Relaxed crystal structures

Cs4AuCl3 (Cmmm), relaxed in r2SCAN+rVV10:
{"group": "Cmmm", "cell": {"a": 9.898, "b": 13.951, "c": 4.917}, "sites": [["Cs", "4g", 0.2427, 0, 0], ["Cs", "4j", 0, 0.2468, 0.5], ["Au", "2c", 0.5, 0, 0.5], ["Cl", "2d", 0, 0, 0.5], ["Cl", "4e", 0.25, 0.25, 0]]}

Cs4AuCl3 (P4/mmm), relaxed in r2SCAN+rVV10:
{"group": "P4/mmm", "cell": {"a": 4.097, "c": 16.591}, "sites": [["Au", "1a", 0, 0, 0], ["Cs", "2h", 0.5, 0.5, 0.1327], ["Cs", "2h", 0.5, 0.5, 0.3771], ["Cl", "2g", 0, 0, 0.2542], ["Cl", "1b", 0, 0, 0.5]]}

Cs2PbNb6Cl18 (R-3), relaxed in r2SCAN+rVV10:
{"group": "R-3", "cell": {"a": 9.451, "c": 26.162}, "sites": [["Cs", "6c", 0, 0, 0.2771], ["Pb", "3a", 0, 0, 0], ["Nb", "18f", 0.0347, 0.1934, 0.5454], ["Cl", "18f", 0.0303, 0.2625, 0.9364], ["Cl", "18f", 0.0405, 0.2286, 0.3924], ["Cl", "18f", 0.0629, 0.2526, 0.166]]}
